Relaxed structures from a DFT study of Ru on Ta's site in Ta2O5 (C2/c)

They can include metastable forms and reference structures, such as a clean host or a free molecule. Learned potentials proposed many of the starting structures, and made any amorphous part.

A periodic cell (O50RuTa19, charge +3), relaxed in HSE06:
70
Lattice="6.4114 -7.3006 0.0282 -7.7548 -2.4335 5.341 -5.068 -7.3006 -5.3974" pbc="T T T"
Ta -0.951 -13.326 -4.175
Ta -3.633 -10.847 -3.97
O -5.301 -6.768 -4
Ru -3.723 -6.07 -3.893
O -1.791 -14.937 -3.363
O -1.773 -10.075 -3.387
O -4.3 -9.424 -2.867
O 2.178 -12.039 -2.824
O -0.76 -12.426 -2.606
O -7.21 -10.005 -2.599
O -0.777 -7.586 -2.582
O -3.273 -11.801 -2.073
O 3.135 -9.445 -2.026
O -3.321 -6.93 -2.03
Ta -7.864 -8.534 -1.486
Ta -1.434 -6.094 -1.481
Ta -1.392 -10.915 -1.435
O 0.399 -10.288 -1.375
O -6.092 -7.847 -1.362
O 0.332 -5.39 -1.373
Ta -4.214 -13.241 -1.309
O -6.057 -12.749 -1.343
Ta -4.313 -8.505 -1.26
Ta 2.1 -6.085 -1.32
Ta 2.181 -10.872 -1.088
O -2.554 -14.301 -0.695
O -8.907 -11.825 -0.709
O -2.444 -9.41 -0.719
O 3.946 -6.984 -0.687
O -2.447 -4.528 -0.678
O -4.941 -10.048 -0.191
O -4.941 -5.179 -0.201
O 1.455 -7.529 -0.109
O 1.465 -2.609 -0.13
O -5.016 -14.933 0.026
O -7.795 -14.41 0.057
O -1.494 -11.948 0.066
O -7.983 -9.497 0.087
O -1.482 -7.055 0.088
O -1.46 -2.182 0.12
O -3.987 -12.577 0.639
O -3.964 -7.679 0.634
O -3.977 -2.775 0.639
O 2.465 -5.18 0.689
O -10.534 -9.87 0.879
Ta -8.413 -11.024 1.226
Ta -2.09 -8.54 1.217
Ta -8.52 -6.138 1.22
Ta -2.055 -3.7 1.248
O -6.703 -11.703 1.325
O -0.328 -9.238 1.314
O -6.744 -6.812 1.278
Ta -4.904 -10.96 1.4
Ta -4.959 -6.148 1.356
O -0.297 -4.359 1.361
Ta 1.405 -8.466 1.454
O -3.136 -10.091 1.97
O -9.576 -7.648 1.966
O -3.142 -5.204 1.994
O -5.692 -4.609 2.421
O -5.662 -9.495 2.487
O 0.749 -7.059 2.617
O -8.535 -5.128 2.745
O -2.134 -7.561 2.771
O -4.639 -6.965 3.329
O -4.649 -2.111 3.336
Ta -2.753 -10.947 3.931
Ta -2.774 -6.093 3.898
Ta -5.624 -3.689 3.94
O -0.989 -10.255 4.034

A periodic cell (O50RuTa19, charge +2, net moment 1 μB), relaxed in HSE06:
70
Lattice="6.4114 -7.3006 0.0282 -7.7548 -2.4335 5.341 -5.068 -7.3006 -5.3974" pbc="T T T"
Ta -0.799 -13.379 -4.154
Ta -3.599 -10.914 -3.993
O -5.362 -6.708 -4.036
Ru -3.66 -6.028 -3.904
O -1.786 -14.933 -3.364
O -1.77 -10.063 -3.384
O -4.286 -9.471 -2.85
O 2.21 -12.022 -2.801
O -0.769 -12.408 -2.606
O -7.213 -10 -2.599
O -0.772 -7.574 -2.585
O -3.274 -11.813 -2.058
O 3.142 -9.437 -2.007
O -3.308 -6.956 -2.003
Ta -7.863 -8.517 -1.479
Ta -1.445 -6.094 -1.47
O -6.064 -12.719 -1.356
Ta -1.402 -10.915 -1.442
O 0.391 -10.276 -1.371
O -6.094 -7.85 -1.359
O 0.332 -5.394 -1.366
Ta -4.236 -13.261 -1.297
Ta -4.296 -8.499 -1.301
Ta 2.112 -6.059 -1.271
Ta 2.17 -10.883 -1.119
O -2.537 -14.291 -0.693
O -8.904 -11.794 -0.707
O -2.443 -9.405 -0.71
O 3.959 -6.971 -0.676
O -2.44 -4.527 -0.68
O -4.941 -10.024 -0.164
O -4.943 -5.164 -0.188
O 1.455 -7.536 -0.106
O 1.473 -2.606 -0.115
O -5.074 -14.905 -0.037
O -7.864 -14.335 0.062
O -1.481 -11.932 0.073
O -7.966 -9.487 0.093
O -1.467 -7.046 0.098
O -1.456 -2.174 0.126
O -3.977 -12.549 0.644
O -3.959 -7.672 0.646
O -3.972 -2.774 0.636
O 2.475 -5.185 0.675
O -10.515 -9.842 0.853
Ta -8.416 -11.015 1.225
Ta -2.096 -8.531 1.227
Ta -8.522 -6.115 1.214
Ta -2.062 -3.686 1.248
O -6.703 -11.688 1.334
O -0.326 -9.22 1.324
O -6.746 -6.8 1.279
O -0.298 -4.352 1.345
Ta -4.906 -10.935 1.408
Ta -4.956 -6.152 1.358
Ta 1.424 -8.472 1.454
O -9.565 -7.637 1.949
O -3.12 -10.086 1.981
O -3.147 -5.193 1.984
O -5.684 -4.605 2.442
O -5.631 -9.488 2.532
O 0.758 -7.053 2.616
O -2.138 -7.55 2.777
O -8.533 -5.126 2.753
O -4.641 -6.945 3.325
O -4.646 -2.106 3.343
Ta -2.759 -10.941 3.936
Ta -2.787 -6.07 3.9
O -0.993 -10.253 4.023
Ta -5.63 -3.677 3.958

A periodic cell (O50RuTa19, charge +1, net moment 2 μB), relaxed in HSE06:
70
Lattice="6.4114 -7.3006 0.0282 -7.7548 -2.4335 5.341 -5.068 -7.3006 -5.3974" pbc="T T T"
Ta -0.715 -13.418 -4.126
Ta -3.614 -10.956 -3.995
O -5.338 -6.741 -4.047
Ru -3.566 -6.059 -3.892
O -1.778 -14.939 -3.373
O -1.79 -10.068 -3.375
O 2.147 -11.997 -2.79
O -4.29 -9.493 -2.829
O -0.785 -12.414 -2.586
O -7.207 -10 -2.598
O -0.778 -7.563 -2.567
O -3.286 -6.959 -2.072
O -3.29 -11.823 -2.042
O 3.127 -9.421 -2.008
Ta -1.407 -10.914 -1.457
Ta -7.855 -8.511 -1.482
O 0.366 -10.261 -1.354
O -6.084 -7.832 -1.373
Ta -1.427 -6.076 -1.447
Ta -4.232 -13.289 -1.296
O -6.057 -12.741 -1.328
Ta -4.297 -8.507 -1.295
O 0.343 -5.386 -1.345
Ta 2.143 -10.942 -1.219
Ta 2.127 -6.06 -1.235
O -2.512 -14.278 -0.687
O -8.887 -11.812 -0.705
O -2.454 -9.395 -0.71
O 3.96 -6.965 -0.658
O -2.45 -4.53 -0.693
O -4.954 -10.001 -0.154
O -4.95 -5.141 -0.153
O 1.454 -7.546 -0.099
O 1.449 -2.668 -0.129
O -4.995 -14.937 -0.009
O -7.862 -14.345 0.081
O -1.485 -11.912 0.086
O -7.905 -9.467 0.088
O -1.472 -7.041 0.101
O -1.463 -2.173 0.115
O -3.961 -7.642 0.649
O -3.967 -2.782 0.637
O -3.987 -12.539 0.657
O -10.439 -10.003 0.712
O 2.472 -5.195 0.69
Ta -8.514 -10.965 1.217
Ta -2.121 -8.533 1.241
Ta -8.521 -6.093 1.206
Ta -2.101 -3.674 1.242
O -6.753 -11.641 1.322
O -0.337 -9.205 1.327
O -6.748 -6.776 1.3
O -0.328 -4.349 1.341
Ta -4.969 -10.948 1.411
Ta 1.438 -8.522 1.44
Ta -4.963 -6.108 1.405
O -9.545 -7.646 1.945
O -3.134 -10.078 1.983
O -3.135 -5.197 1.996
O -5.644 -4.603 2.534
O -5.623 -9.482 2.556
O 0.772 -7.071 2.623
O -2.137 -7.548 2.785
O -8.544 -5.13 2.761
O -4.624 -6.956 3.345
O -4.637 -2.095 3.356
Ta -2.787 -10.94 3.927
Ta -2.79 -6.067 3.931
O -1.019 -10.248 4.009
Ta -5.654 -3.629 4.064

A periodic cell (O50RuTa19, net moment 3 μB), relaxed in HSE06:
70
Lattice="6.4114 -7.3006 0.0282 -7.7548 -2.4335 5.341 -5.068 -7.3006 -5.3974" pbc="T T T"
Ta -0.697 -13.42 -4.128
O -5.326 -6.734 -4.054
Ta -3.623 -10.98 -3.968
Ru -3.557 -6.058 -3.888
O -1.768 -14.941 -3.382
O -1.796 -10.072 -3.371
O 2.139 -11.912 -2.821
O -4.288 -9.495 -2.819
O -0.778 -12.426 -2.583
O -7.194 -10.002 -2.603
O -0.792 -7.555 -2.573
O -3.294 -11.855 -2.018
O 3.125 -9.4 -2
O -3.291 -6.946 -2.045
Ta -1.44 -10.945 -1.458
Ta -7.852 -8.511 -1.476
O -6.074 -12.711 -1.355
O 0.335 -10.269 -1.351
O -6.077 -7.825 -1.383
Ta -1.44 -6.076 -1.436
Ta -4.292 -13.381 -1.252
Ta 2.115 -10.949 -1.256
Ta -4.295 -8.502 -1.288
O 0.338 -5.391 -1.345
Ta 2.121 -6.062 -1.231
O -2.465 -14.272 -0.686
O -8.878 -11.826 -0.712
O -2.457 -9.395 -0.701
O 3.966 -6.962 -0.653
O -2.457 -4.529 -0.701
O -4.958 -14.895 -0.079
O -4.957 -9.988 -0.143
O 1.458 -7.556 -0.108
O -4.957 -5.131 -0.147
O 1.451 -2.688 -0.108
O -7.864 -14.342 0.082
O -1.467 -11.907 0.109
O -7.868 -9.467 0.084
O -1.462 -7.038 0.109
O -1.46 -2.169 0.115
O -10.381 -10.045 0.627
O -3.959 -2.778 0.643
O -3.967 -12.513 0.669
O -3.956 -7.632 0.655
O 2.469 -5.204 0.69
Ta -8.555 -10.949 1.209
Ta -2.124 -8.537 1.245
Ta -8.522 -6.09 1.203
Ta -2.115 -3.668 1.239
O -6.767 -11.627 1.311
O -0.337 -9.202 1.332
O -6.75 -6.776 1.311
O -0.34 -4.351 1.33
Ta -4.99 -10.957 1.408
Ta 1.444 -8.53 1.44
Ta -4.972 -6.087 1.415
O -9.549 -7.651 1.943
O -3.133 -10.074 1.99
O -3.131 -5.201 1.993
O -5.62 -9.478 2.559
O 0.78 -7.066 2.599
O -5.629 -4.607 2.557
O -2.133 -7.553 2.788
O -8.543 -5.139 2.768
O -4.624 -6.963 3.345
O -4.622 -2.101 3.339
Ta -2.796 -10.949 3.921
Ta -2.792 -6.066 3.933
O -1.024 -10.254 4.006
Ta -5.661 -3.615 4.109

A periodic cell (O50RuTa19, charge -1, net moment 2 μB), relaxed in HSE06:
70
Lattice="6.4114 -7.3006 0.0282 -7.7548 -2.4335 5.341 -5.068 -7.3006 -5.3974" pbc="T T T"
Ta -0.674 -13.446 -4.13
O -5.375 -6.764 -4.058
Ta -3.626 -10.993 -3.963
Ru -3.544 -6.041 -3.878
O -1.777 -14.952 -3.379
O -1.803 -10.079 -3.378
O 2.113 -11.89 -2.805
O -4.292 -9.492 -2.821
O -0.791 -12.433 -2.574
O -7.189 -10.001 -2.603
O -0.796 -7.559 -2.576
O -3.306 -11.857 -2.014
O 3.127 -9.387 -2.001
O -3.292 -6.941 -2.038
Ta -1.446 -10.968 -1.468
Ta -7.85 -8.509 -1.474
Ta -1.447 -6.066 -1.451
O -6.076 -12.708 -1.358
O 0.319 -10.257 -1.353
O -6.074 -7.824 -1.379
Ta 2.102 -10.943 -1.271
Ta -4.289 -8.498 -1.292
O 0.336 -5.393 -1.342
Ta -4.307 -13.413 -1.23
Ta 2.119 -6.061 -1.226
O -2.441 -14.263 -0.684
O -8.863 -11.842 -0.724
O -2.462 -9.392 -0.704
O 3.959 -6.96 -0.657
O -2.459 -4.526 -0.697
O -4.933 -14.889 -0.094
O -4.957 -9.98 -0.14
O 1.458 -7.562 -0.111
O -4.959 -5.12 -0.142
O 1.439 -2.709 -0.115
O -7.869 -14.346 0.082
O -1.464 -11.896 0.117
O -7.849 -9.467 0.08
O -1.461 -7.035 0.1
O -1.463 -2.169 0.108
O -10.338 -10.111 0.59
O -3.96 -12.501 0.674
O -3.955 -7.625 0.655
O 2.444 -5.203 0.679
O -3.957 -2.772 0.659
Ta -8.579 -10.947 1.202
Ta -2.125 -8.535 1.23
Ta -8.522 -6.092 1.215
Ta -2.124 -3.665 1.237
O -6.764 -11.625 1.296
O -0.338 -9.199 1.333
O -6.742 -6.769 1.315
O -0.349 -4.35 1.331
Ta -4.999 -10.956 1.406
Ta 1.448 -8.528 1.445
Ta -4.972 -6.073 1.422
O -3.131 -10.065 1.991
O -9.497 -7.622 1.966
O -3.121 -5.204 1.99
O -5.625 -9.476 2.559
O 0.78 -7.063 2.594
O -5.612 -4.613 2.571
O -2.13 -7.555 2.779
O -8.528 -5.119 2.773
O -4.621 -6.971 3.344
O -4.62 -2.1 3.343
Ta -2.796 -10.944 3.919
Ta -2.79 -6.074 3.935
O -1.021 -10.247 4.005
Ta -5.665 -3.61 4.138

A periodic cell (O50RuTa19, charge -2, net moment 1 μB), relaxed in HSE06:
70
Lattice="6.4114 -7.3006 0.0282 -7.7548 -2.4335 5.341 -5.068 -7.3006 -5.3974" pbc="T T T"
Ta -0.657 -13.457 -4.148
O -5.391 -6.764 -4.068
Ta -3.634 -11.014 -3.942
Ru -3.503 -6.076 -3.819
O -1.773 -14.963 -3.38
O -1.803 -10.074 -3.389
O 2.14 -11.899 -2.781
O -4.307 -9.489 -2.828
O -0.777 -12.436 -2.584
O -7.187 -10 -2.609
O -0.798 -7.56 -2.586
O -3.292 -11.839 -2.035
O 3.13 -9.383 -1.998
O -3.287 -6.983 -1.947
Ta -1.468 -10.996 -1.488
Ta -7.859 -8.499 -1.475
Ta -1.498 -6.071 -1.48
O -6.095 -12.675 -1.372
O 0.306 -10.256 -1.374
O -6.081 -7.825 -1.373
Ta 2.085 -10.936 -1.27
Ta -4.305 -8.52 -1.286
O 0.319 -5.414 -1.34
Ta -4.358 -13.483 -1.181
Ta 2.093 -6.055 -1.225
O -2.41 -14.251 -0.693
O -8.858 -11.84 -0.729
O -2.47 -9.402 -0.694
O 3.959 -6.959 -0.665
O -2.459 -4.524 -0.697
O -4.93 -14.857 -0.137
O -4.971 -9.986 -0.131
O 1.465 -7.576 -0.123
O -4.963 -5.113 -0.134
O 1.442 -2.703 -0.098
O -7.876 -14.334 0.075
O -1.445 -11.889 0.115
O -7.841 -9.475 0.073
O -1.45 -7.031 0.099
O -1.461 -2.163 0.104
O -10.317 -10.116 0.589
O -3.947 -12.483 0.672
O -3.962 -7.628 0.671
O 2.425 -5.205 0.663
O -3.957 -2.77 0.659
Ta -8.569 -10.955 1.196
Ta -2.118 -8.523 1.21
Ta -8.514 -6.081 1.213
Ta -2.133 -3.654 1.23
O -6.754 -11.636 1.302
O -0.338 -9.203 1.334
O -6.734 -6.767 1.32
O -0.356 -4.347 1.321
Ta -4.991 -10.959 1.419
Ta -4.968 -6.072 1.428
Ta 1.444 -8.508 1.459
O -3.13 -10.058 1.993
O -9.445 -7.593 1.963
O -3.124 -5.2 1.985
O -5.629 -9.476 2.557
O 0.789 -7.048 2.564
O -5.61 -4.613 2.582
O -2.13 -7.551 2.771
O -8.515 -5.101 2.772
O -4.631 -6.971 3.342
O -4.621 -2.101 3.345
Ta -2.793 -10.933 3.914
Ta -2.786 -6.071 3.926
O -1.019 -10.238 4.008
Ta -5.669 -3.615 4.157

A periodic cell (O50RuTa19, charge -3), relaxed in HSE06:
70
Lattice="6.4114 -7.3006 0.0282 -7.7548 -2.4335 5.341 -5.068 -7.3006 -5.3974" pbc="T T T"
Ta -0.637 -13.471 -4.157
O -5.38 -6.769 -4.027
Ta -3.641 -11.03 -3.934
Ru -3.461 -6.089 -3.747
O -1.767 -14.961 -3.377
O -1.801 -10.084 -3.405
O -4.323 -9.496 -2.837
O 2.153 -11.881 -2.728
O -0.771 -12.435 -2.59
O -7.183 -10 -2.619
O -0.812 -7.582 -2.601
O -3.283 -11.822 -2.052
O 3.147 -9.364 -1.99
O -3.339 -7.022 -1.862
Ta -1.613 -6.078 -1.595
Ta -1.469 -10.993 -1.515
Ta -7.874 -8.502 -1.479
O -6.099 -12.678 -1.378
O 0.29 -10.229 -1.382
O -6.099 -7.825 -1.372
O 0.278 -5.441 -1.359
Ta -4.344 -8.564 -1.271
Ta 2.073 -10.91 -1.25
Ta 2.03 -6.037 -1.219
Ta -4.363 -13.499 -1.15
O -2.398 -14.244 -0.697
O -8.842 -11.86 -0.741
O -2.486 -9.418 -0.697
O 3.971 -6.954 -0.656
O -2.471 -4.515 -0.701
O -4.912 -14.843 -0.115
O -4.993 -10.007 -0.12
O 1.47 -7.579 -0.121
O -4.975 -5.096 -0.114
O 1.434 -2.712 -0.1
O -7.864 -14.344 0.077
O -1.422 -11.874 0.099
O -7.819 -9.483 0.068
O -1.469 -7.031 0.063
O -1.455 -2.161 0.089
O -10.267 -10.159 0.568
O -3.931 -12.473 0.672
O -3.985 -7.642 0.682
O 2.405 -5.206 0.652
O -3.952 -2.759 0.684
Ta -8.559 -10.972 1.173
Ta -2.099 -8.48 1.157
Ta -8.481 -6.04 1.205
Ta -2.133 -3.648 1.211
O -6.733 -11.654 1.309
O -0.334 -9.205 1.327
O -6.722 -6.763 1.323
O -0.361 -4.355 1.318
Ta -4.957 -6.068 1.437
Ta -4.981 -10.957 1.453
Ta 1.438 -8.497 1.473
O -9.403 -7.561 1.928
O -3.124 -10.047 1.993
O -3.114 -5.204 1.979
O -5.639 -9.477 2.565
O 0.789 -7.048 2.568
O -5.598 -4.61 2.59
O -2.124 -7.554 2.76
O -8.492 -5.076 2.769
O -4.64 -6.973 3.35
O -4.618 -2.097 3.348
Ta -2.79 -10.899 3.903
Ta -2.778 -6.092 3.914
O -1.007 -10.222 4.023
Ta -5.667 -3.623 4.181

A periodic cell (O50RuTa19, charge +1, net moment 2 μB), relaxed in DD-RSH-CAM:
70
Lattice="6.4114 -7.3006 0.0282 -7.7548 -2.4335 5.341 -5.068 -7.3006 -5.3974" pbc="T T T"
Ta -0.723 -13.398 -4.128
Ta -3.607 -10.94 -3.989
O -5.309 -6.72 -4.021
Ru -3.568 -6.113 -3.796
O -1.766 -14.919 -3.371
O -1.788 -10.055 -3.365
O 2.146 -11.947 -2.793
O -4.273 -9.491 -2.808
O -0.797 -12.405 -2.599
O -7.218 -9.99 -2.616
O -0.803 -7.544 -2.582
O -3.289 -11.82 -2.056
O 3.126 -9.42 -2.012
O -3.299 -6.96 -2.048
Ta -1.412 -10.911 -1.46
Ta -7.859 -8.523 -1.499
O -6.086 -7.859 -1.376
Ta -1.406 -6.074 -1.434
Ta -4.226 -13.284 -1.309
O -6.055 -12.783 -1.322
O 0.357 -10.286 -1.34
Ta -4.312 -8.54 -1.26
O 0.357 -5.408 -1.334
Ta 2.143 -10.953 -1.228
Ta 2.144 -6.068 -1.226
O -2.559 -14.313 -0.67
O -8.878 -11.828 -0.702
O -2.456 -9.402 -0.696
O -2.448 -4.539 -0.688
O 3.974 -6.97 -0.642
O -4.976 -14.98 -0.092
O -4.95 -10.006 -0.132
O 1.476 -7.534 -0.091
O -4.937 -5.127 -0.129
O 1.463 -2.665 -0.118
O -7.849 -14.364 0.066
O -1.509 -11.941 0.055
O -7.902 -9.469 0.064
O -1.481 -7.047 0.092
O -1.471 -2.182 0.095
O -3.987 -12.523 0.645
O -3.966 -7.631 0.646
O -3.959 -2.764 0.632
O -10.413 -10.019 0.655
O 2.485 -5.179 0.684
Ta -8.539 -10.942 1.205
Ta -2.13 -8.529 1.24
Ta -8.545 -6.094 1.196
Ta -2.109 -3.667 1.231
O -6.766 -11.595 1.322
O -0.338 -9.168 1.327
O -6.762 -6.739 1.297
O -0.327 -4.308 1.344
Ta -4.976 -10.958 1.429
Ta 1.442 -8.517 1.438
Ta -4.972 -6.091 1.418
O -3.135 -10.071 1.992
O -9.57 -7.662 1.966
O -3.126 -5.191 2.003
O -5.604 -9.487 2.574
O 0.802 -7.056 2.609
O -5.622 -4.609 2.56
O -8.57 -5.135 2.739
O -2.151 -7.543 2.771
O -4.617 -6.963 3.344
O -4.626 -2.101 3.324
Ta -2.794 -10.95 3.917
Ta -2.795 -6.072 3.922
O -1.023 -10.289 3.998
Ta -5.649 -3.617 4.084

A periodic cell (O50RuTa19, net moment 3 μB), relaxed in DD-RSH-CAM:
70
Lattice="6.4114 -7.3006 0.0282 -7.7548 -2.4335 5.341 -5.068 -7.3006 -5.3974" pbc="T T T"
Ta -0.696 -13.412 -4.135
O -5.323 -6.707 -4.052
Ta -3.616 -10.973 -3.96
Ru -3.555 -6.047 -3.885
O -1.764 -14.93 -3.375
O -1.793 -10.063 -3.364
O 2.153 -11.921 -2.805
O -4.273 -9.505 -2.799
O -0.793 -12.417 -2.6
O -7.209 -9.992 -2.623
O -0.808 -7.547 -2.591
O -3.296 -6.951 -2.057
O -3.295 -11.863 -2.025
O 3.122 -9.41 -2.007
Ta -1.445 -10.951 -1.465
Ta -7.858 -8.517 -1.483
O -6.073 -12.747 -1.354
O 0.336 -10.304 -1.351
O -6.078 -7.86 -1.382
Ta -1.446 -6.082 -1.445
Ta -4.289 -8.506 -1.281
O 0.338 -5.427 -1.345
Ta -4.285 -13.385 -1.245
Ta 2.122 -10.956 -1.249
Ta 2.128 -6.068 -1.222
O -2.466 -14.281 -0.679
O -8.875 -11.835 -0.705
O -2.456 -9.403 -0.695
O -2.455 -4.538 -0.695
O 3.97 -6.971 -0.645
O -4.947 -14.888 -0.056
O -4.942 -9.978 -0.124
O 1.474 -7.547 -0.088
O -4.941 -5.122 -0.128
O 1.466 -2.68 -0.089
O -7.878 -14.35 0.063
O -1.482 -11.917 0.091
O -7.883 -9.476 0.064
O -1.477 -7.047 0.09
O -1.475 -2.179 0.094
O -10.384 -10.034 0.622
O -3.958 -7.623 0.648
O -3.961 -2.769 0.635
O -3.969 -12.503 0.661
O 2.468 -5.195 0.683
Ta -8.561 -10.943 1.201
Ta -2.13 -8.531 1.236
Ta -8.53 -6.086 1.194
Ta -2.12 -3.662 1.231
O -6.767 -11.592 1.311
O -0.337 -9.168 1.333
O -6.75 -6.741 1.311
O -0.339 -4.316 1.33
Ta -4.984 -10.95 1.416
Ta 1.45 -8.524 1.449
Ta -4.966 -6.082 1.424
O -9.552 -7.645 1.95
O -3.13 -10.065 1.996
O -3.128 -5.192 2
O -5.605 -9.486 2.578
O 0.796 -7.075 2.619
O -5.613 -4.616 2.576
O -8.56 -5.132 2.749
O -2.148 -7.544 2.769
O -4.626 -6.972 3.339
O -4.625 -2.109 3.332
Ta -2.802 -10.954 3.913
Ta -2.798 -6.072 3.925
O -1.024 -10.291 4.005
Ta -5.655 -3.62 4.118

A periodic cell (O50RuTa19, charge -1, net moment 2 μB), relaxed in DD-RSH-CAM:
70
Lattice="6.4114 -7.3006 0.0282 -7.7548 -2.4335 5.341 -5.068 -7.3006 -5.3974" pbc="T T T"
Ta -0.674 -13.439 -4.137
O -5.377 -6.738 -4.057
Ta -3.621 -10.987 -3.955
Ru -3.542 -6.029 -3.872
O -1.774 -14.943 -3.372
O -1.801 -10.069 -3.371
O 2.124 -11.896 -2.786
O -4.276 -9.501 -2.801
O -0.805 -12.424 -2.592
O -7.203 -9.992 -2.623
O -0.812 -7.551 -2.595
O -3.308 -11.867 -2.021
O 3.125 -9.396 -2.009
O -3.296 -6.947 -2.047
Ta -1.451 -10.974 -1.475
Ta -7.855 -8.514 -1.482
Ta -1.453 -6.072 -1.459
O -6.077 -12.742 -1.357
O 0.32 -10.291 -1.352
O -6.074 -7.858 -1.379
Ta 2.109 -10.949 -1.263
Ta -4.283 -8.501 -1.285
O 0.336 -5.428 -1.341
Ta -4.303 -13.421 -1.22
Ta 2.125 -6.066 -1.217
O -2.439 -14.272 -0.677
O -8.86 -11.851 -0.718
O -2.46 -9.4 -0.697
O -2.457 -4.535 -0.691
O 3.961 -6.969 -0.649
O -4.923 -14.881 -0.076
O -4.942 -9.969 -0.122
O 1.474 -7.554 -0.091
O -4.944 -5.111 -0.122
O 1.453 -2.701 -0.096
O -7.885 -14.354 0.062
O -1.479 -11.907 0.098
O -7.863 -9.476 0.061
O -1.476 -7.044 0.081
O -1.477 -2.178 0.088
O -10.337 -10.103 0.582
O -3.956 -7.616 0.649
O -3.962 -12.491 0.667
O 2.441 -5.193 0.673
O -3.959 -2.763 0.653
Ta -8.584 -10.942 1.193
Ta -2.131 -8.529 1.223
Ta -8.53 -6.089 1.207
Ta -2.129 -3.659 1.229
O -6.763 -11.59 1.296
O -0.338 -9.164 1.334
O -6.743 -6.735 1.315
O -0.348 -4.316 1.33
Ta -4.993 -10.949 1.413
Ta -4.966 -6.067 1.431
Ta 1.454 -8.523 1.454
O -3.128 -10.055 1.997
O -9.495 -7.616 1.972
O -3.119 -5.194 1.996
O -5.609 -9.484 2.578
O 0.796 -7.072 2.613
O -5.597 -4.622 2.589
O -2.145 -7.546 2.761
O -8.545 -5.112 2.753
O -4.623 -6.98 3.338
O -4.622 -2.109 3.336
Ta -2.802 -10.949 3.91
Ta -2.796 -6.08 3.927
O -1.021 -10.284 4.004
Ta -5.658 -3.616 4.145

A periodic cell (O50RuTa19, charge -2, net moment 1 μB), relaxed in DD-RSH-CAM:
70
Lattice="6.4114 -7.3006 0.0282 -7.7548 -2.4335 5.341 -5.068 -7.3006 -5.3974" pbc="T T T"
Ta -0.663 -13.451 -4.153
O -5.405 -6.753 -4.069
Ta -3.63 -11.006 -3.934
Ru -3.505 -6.075 -3.817
O -1.772 -14.955 -3.37
O -1.798 -10.063 -3.383
O 2.145 -11.902 -2.767
O -4.287 -9.489 -2.807
O -0.789 -12.426 -2.601
O -7.199 -9.99 -2.627
O -0.813 -7.55 -2.604
O -3.282 -11.834 -2.047
O 3.129 -9.394 -2.008
O -3.279 -6.983 -1.951
Ta -1.473 -10.999 -1.492
Ta -7.859 -8.503 -1.482
Ta -1.491 -6.079 -1.473
O -6.102 -12.701 -1.379
O 0.308 -10.288 -1.368
O -6.078 -7.854 -1.372
Ta 2.088 -10.94 -1.262
Ta -4.295 -8.516 -1.277
O 0.322 -5.443 -1.341
Ta -4.361 -13.486 -1.18
Ta 2.098 -6.06 -1.215
O -2.414 -14.266 -0.682
O -8.856 -11.85 -0.723
O -2.468 -9.404 -0.685
O 3.962 -6.968 -0.656
O -2.458 -4.535 -0.69
O -4.929 -14.844 -0.141
O -4.951 -9.973 -0.111
O 1.481 -7.567 -0.104
O -4.949 -5.105 -0.117
O 1.457 -2.691 -0.082
O -7.892 -14.346 0.057
O -1.462 -11.902 0.095
O -7.852 -9.484 0.054
O -1.461 -7.041 0.091
O -1.476 -2.175 0.082
O -10.306 -10.115 0.571
O -3.952 -12.482 0.664
O -3.959 -7.619 0.667
O 2.413 -5.189 0.651
O -3.954 -2.762 0.657
Ta -8.573 -10.949 1.189
Ta -2.12 -8.524 1.209
Ta -8.522 -6.082 1.206
Ta -2.138 -3.65 1.225
O -6.752 -11.603 1.301
O -0.337 -9.172 1.337
O -6.738 -6.734 1.32
O -0.356 -4.311 1.323
Ta -4.988 -10.953 1.424
Ta -4.967 -6.068 1.434
Ta 1.449 -8.504 1.466
O -3.129 -10.053 2.001
O -9.449 -7.591 1.983
O -3.126 -5.193 1.99
O -5.612 -9.485 2.578
O 0.805 -7.055 2.577
O -5.594 -4.623 2.596
O -8.536 -5.094 2.749
O -2.145 -7.545 2.757
O -4.633 -6.979 3.335
O -4.619 -2.108 3.338
Ta -2.799 -10.938 3.906
Ta -2.792 -6.076 3.92
O -1.02 -10.276 4.008
Ta -5.664 -3.621 4.16

A periodic cell (O50RuTa19, charge -3), relaxed in DD-RSH-CAM:
70
Lattice="6.4114 -7.3006 0.0282 -7.7548 -2.4335 5.341 -5.068 -7.3006 -5.3974" pbc="T T T"
Ta -0.645 -13.465 -4.161
O -5.402 -6.756 -4.03
Ta -3.638 -11.019 -3.928
Ru -3.468 -6.085 -3.755
O -1.769 -14.955 -3.367
O -1.799 -10.073 -3.396
O -4.304 -9.498 -2.816
O 2.16 -11.882 -2.711
O -0.788 -12.425 -2.607
O -7.195 -9.991 -2.635
O -0.828 -7.571 -2.618
O -3.277 -11.819 -2.063
O 3.146 -9.372 -2.001
O -3.323 -7.025 -1.865
Ta -1.604 -6.086 -1.583
Ta -1.47 -10.997 -1.518
Ta -7.874 -8.507 -1.485
O -6.105 -12.706 -1.381
O 0.292 -10.26 -1.377
O -6.097 -7.856 -1.371
O 0.282 -5.471 -1.357
Ta -4.335 -8.557 -1.266
Ta 2.077 -10.916 -1.246
Ta 2.035 -6.044 -1.211
Ta -4.363 -13.499 -1.149
O -2.401 -14.258 -0.687
O -8.84 -11.87 -0.733
O -2.483 -9.42 -0.687
O -2.47 -4.527 -0.691
O 3.973 -6.966 -0.649
O -4.906 -14.829 -0.12
O -4.972 -9.99 -0.103
O 1.486 -7.57 -0.103
O -4.961 -5.088 -0.098
O 1.448 -2.703 -0.087
O -7.829 -9.494 0.049
O -7.882 -14.355 0.058
O -1.44 -11.889 0.082
O -1.476 -7.038 0.059
O -1.47 -2.173 0.07
O -10.256 -10.164 0.548
O 2.394 -5.191 0.641
O -3.935 -12.468 0.664
O -3.98 -7.63 0.677
O -3.949 -2.75 0.68
Ta -8.562 -10.967 1.166
Ta -2.102 -8.48 1.157
Ta -8.491 -6.044 1.201
Ta -2.136 -3.643 1.208
O -6.732 -11.619 1.308
O -0.333 -9.173 1.329
O -6.725 -6.73 1.322
O -0.36 -4.318 1.32
Ta -4.956 -6.064 1.442
Ta -4.978 -10.95 1.454
Ta 1.444 -8.493 1.479
O -3.124 -10.041 2.001
O -9.397 -7.558 1.955
O -3.117 -5.197 1.985
O -5.622 -9.485 2.583
O 0.805 -7.056 2.582
O -5.584 -4.621 2.603
O -2.14 -7.547 2.746
O -8.511 -5.07 2.748
O -4.642 -6.982 3.341
O -4.616 -2.105 3.341
Ta -2.795 -10.907 3.897
Ta -2.784 -6.097 3.909
O -1.009 -10.261 4.02
Ta -5.664 -3.63 4.181
